Relaxed structures from a DFT study of the Σ3 (441)/(225)[1-10] asymmetric tilt grain boundary in fcc Rh

They can include metastable forms and reference structures, such as a clean host or a free molecule. Learned potentials proposed many of the starting structures, and made any amorphous part.

One form of the boundary (Rh76), relaxed in r2SCAN:
76
Lattice="2.6874 0 0 0 15.4382 -0.0059 0 -7.5521 25.4744" pbc="T T T"
Rh 0 0 0
Rh 1.344 5.84 0.386
Rh 0 11.706 0.6
Rh 1.344 2.102 1.026
Rh 0 7.931 1.314
Rh 1.344 13.81 1.628
Rh 0 4.211 2.061
Rh 1.344 10.049 2.228
Rh 0 0.491 2.659
Rh 1.344 6.284 3.058
Rh 0 12.143 3.231
Rh 1.344 2.619 3.704
Rh 0 8.387 3.884
Rh 1.344 -1.196 4.252
Rh 0 4.794 4.858
Rh 1.344 10.454 4.858
Rh 0 0.902 5.275
Rh 0 12.518 5.856
Rh 1.344 7.856 6.044
Rh 1.344 3.007 6.317
Rh 1.344 -0.853 6.869
Rh 0 10.002 7.099
Rh 1.344 5.508 7.239
Rh 0 1.227 7.878
Rh 1.344 12.118 8.114
Rh 0 7.634 8.339
Rh 1.344 3.281 8.873
Rh 0 -1.203 9.141
Rh 1.344 9.761 9.394
Rh 0 5.372 9.668
Rh 1.344 0.898 10.162
Rh 0 11.878 10.415
Rh 1.344 7.457 10.697
Rh 0 3.009 11.135
Rh 1.344 -1.453 11.434
Rh 0 9.558 11.721
Rh 1.344 5.127 12.027
Rh 0 0.649 12.459
Rh 1.344 11.657 12.73
Rh 0 7.227 13.013
Rh 1.344 2.749 13.444
Rh 0 -1.681 13.751
Rh 1.344 9.33 14.037
Rh 0 4.868 14.336
Rh 1.344 0.42 14.774
Rh 0 -4.002 15.056
Rh 1.344 6.978 15.31
Rh 0 2.505 15.804
Rh 1.344 -1.885 16.077
Rh 0 9.079 16.331
Rh 1.344 4.596 16.599
Rh 0 0.242 17.132
Rh 1.344 -4.242 17.357
Rh 0 6.649 17.594
Rh 1.344 2.369 18.233
Rh 0 -2.125 18.372
Rh 1.344 8.73 18.603
Rh 1.344 4.869 19.155
Rh 1.344 0.021 19.427
Rh 0 -4.642 19.615
Rh 0 6.975 20.196
Rh 1.344 -2.578 20.613
Rh 0 3.083 20.613
Rh 1.344 9.073 21.22
Rh 0 -0.511 21.588
Rh 1.344 5.258 21.768
Rh 0 -4.267 22.241
Rh 1.344 1.592 22.413
Rh 0 7.385 22.813
Rh 1.344 -2.173 23.243
Rh 0 3.665 23.41
Rh 1.344 -5.934 23.844
Rh 0 -0.055 24.157
Rh 1.344 5.774 24.445
Rh 0 -3.829 24.872
Rh 1.344 2.037 25.086

One form of the boundary (Rh77), relaxed in r2SCAN:
77
Lattice="2.6874 0 0 0 15.4382 -0.0028 -1.3437 -6.8478 25.8133" pbc="T T T"
Rh 2.016 10.635 0.21
Rh 0.672 1.051 0.475
Rh 2.016 6.904 0.816
Rh 0.672 12.74 1.204
Rh 2.016 3.163 1.433
Rh 0.672 9.006 1.839
Rh 2.016 14.837 2.154
Rh 0.672 5.271 2.445
Rh 2.016 11.108 2.879
Rh 0.672 1.52 3.085
Rh 2.016 7.392 3.474
Rh 0.672 13.179 3.877
Rh 2.016 3.616 4.066
Rh 0.672 9.521 4.525
Rh 2.016 -0.159 4.722
Rh 0.672 5.713 5.078
Rh 0.672 1.916 5.694
Rh 2.016 11.707 5.693
Rh 2.016 7.811 6.096
Rh 2.016 3.984 6.684
Rh 0.672 -0.695 6.881
Rh 0.672 9.913 7.14
Rh 0.672 6.053 7.693
Rh 2.016 1.459 7.927
Rh 0.672 12.402 8.097
Rh 2.016 8.135 8.7
Rh 0.672 3.581 8.939
Rh 2.016 -0.908 9.18
Rh 0.672 10.187 9.703
Rh 2.016 5.7 9.962
Rh 0.672 1.223 10.219
Rh 2.016 12.272 10.53
Rh 0.672 7.804 10.977
Rh 2.016 3.344 11.237
Rh 0.672 -1.082 11.546
Rh 2.016 9.912 11.964
Rh 0.672 5.456 12.255
Rh 2.016 1.026 12.54
Rh 0.672 12.012 12.903
Rh -0.672 7.56 13.272
Rh 0.672 3.129 13.557
Rh -0.672 -1.326 13.848
Rh 0.672 9.668 14.266
Rh -0.672 5.241 14.575
Rh 0.672 0.782 14.835
Rh -0.672 -3.686 15.282
Rh 0.672 7.363 15.593
Rh -0.672 2.886 15.85
Rh 0.672 -1.602 16.109
Rh -0.672 9.493 16.632
Rh 0.672 5.005 16.873
Rh -0.672 0.451 17.112
Rh 0.672 -3.817 17.715
Rh -0.672 7.127 17.885
Rh 0.672 2.533 18.119
Rh 0.672 -1.328 18.672
Rh 0.672 9.28 18.931
Rh -0.672 4.601 19.128
Rh -0.672 0.775 19.716
Rh -0.672 -3.121 20.119
Rh 0.672 6.67 20.118
Rh 0.672 2.873 20.734
Rh -0.672 8.745 21.09
Rh 0.672 -0.936 21.287
Rh -0.672 4.969 21.747
Rh 0.672 -4.593 21.935
Rh -0.672 1.194 22.338
Rh 0.672 7.066 22.727
Rh -0.672 -2.522 22.933
Rh 0.672 3.315 23.367
Rh -0.672 -6.251 23.658
Rh 0.672 -0.42 23.973
Rh -0.672 5.423 24.379
Rh 0.672 -4.154 24.608
Rh -0.672 1.682 24.996
Rh 0.672 7.535 25.337
Rh -0.672 -2.049 25.602

One form of the boundary (Rh76), relaxed in r2SCAN:
76
Lattice="2.6874 0 0 0 15.4382 -0.0049 0 -2.9715 25.2775" pbc="T T T"
Rh 0 7.719 0
Rh 1.344 13.574 0.366
Rh 0 3.973 0.579
Rh 1.344 9.812 1.063
Rh 0 0.229 1.315
Rh 1.344 6.07 1.588
Rh 0 11.972 2.029
Rh 1.344 2.296 2.258
Rh 0 8.195 2.743
Rh 1.344 14.109 3.005
Rh 0 4.335 3.188
Rh 1.344 10.434 3.701
Rh 0 0.8 3.995
Rh 1.344 6.254 4.176
Rh 0 12.56 4.702
Rh 1.344 2.928 4.999
Rh 1.344 8.367 5.208
Rh 1.344 14.657 5.685
Rh 0 5.124 6.074
Rh 0 10.347 6.097
Rh 0 1.323 6.671
Rh 1.344 12.389 7.067
Rh 0 7.763 7.322
Rh 1.344 3.432 7.666
Rh 0 14.458 8.031
Rh 1.344 9.954 8.351
Rh 0 5.536 8.657
Rh 1.344 1.105 9.01
Rh 0 12.068 9.338
Rh 1.344 7.626 9.658
Rh 0 3.2 9.988
Rh 1.344 14.18 10.322
Rh 0 9.73 10.661
Rh 1.344 5.3 10.974
Rh 0 0.847 11.311
Rh 1.344 11.841 11.652
Rh 0 7.402 11.993
Rh 1.344 2.953 12.295
Rh 0 13.948 12.633
Rh 1.344 9.506 12.982
Rh 0 5.057 13.284
Rh 1.344 0.618 13.625
Rh 0 11.611 13.965
Rh 1.344 7.158 14.302
Rh 0 2.729 14.615
Rh 1.344 -1.721 14.955
Rh 0 9.259 15.288
Rh 1.344 4.833 15.618
Rh 0 0.39 15.938
Rh 1.344 11.354 16.266
Rh 0 6.922 16.619
Rh 1.344 2.504 16.926
Rh 0 -1.999 17.245
Rh 1.344 9.027 17.611
Rh 0 4.696 17.954
Rh 1.344 0.07 18.21
Rh 0 11.136 18.606
Rh 0 2.112 19.179
Rh 0 7.335 19.202
Rh 1.344 -2.198 19.591
Rh 1.344 4.092 20.069
Rh 1.344 9.53 20.277
Rh 0 -0.101 20.575
Rh 1.344 6.205 21.1
Rh 0 11.659 21.282
Rh 1.344 2.024 21.575
Rh 0 8.123 22.089
Rh 1.344 -1.651 22.271
Rh 0 4.263 22.533
Rh 1.344 10.163 23.018
Rh 0 0.487 23.247
Rh 1.344 6.388 23.688
Rh 0 12.229 23.961
Rh 1.344 2.646 24.213
Rh 0 8.485 24.697
Rh 1.344 -1.116 24.91
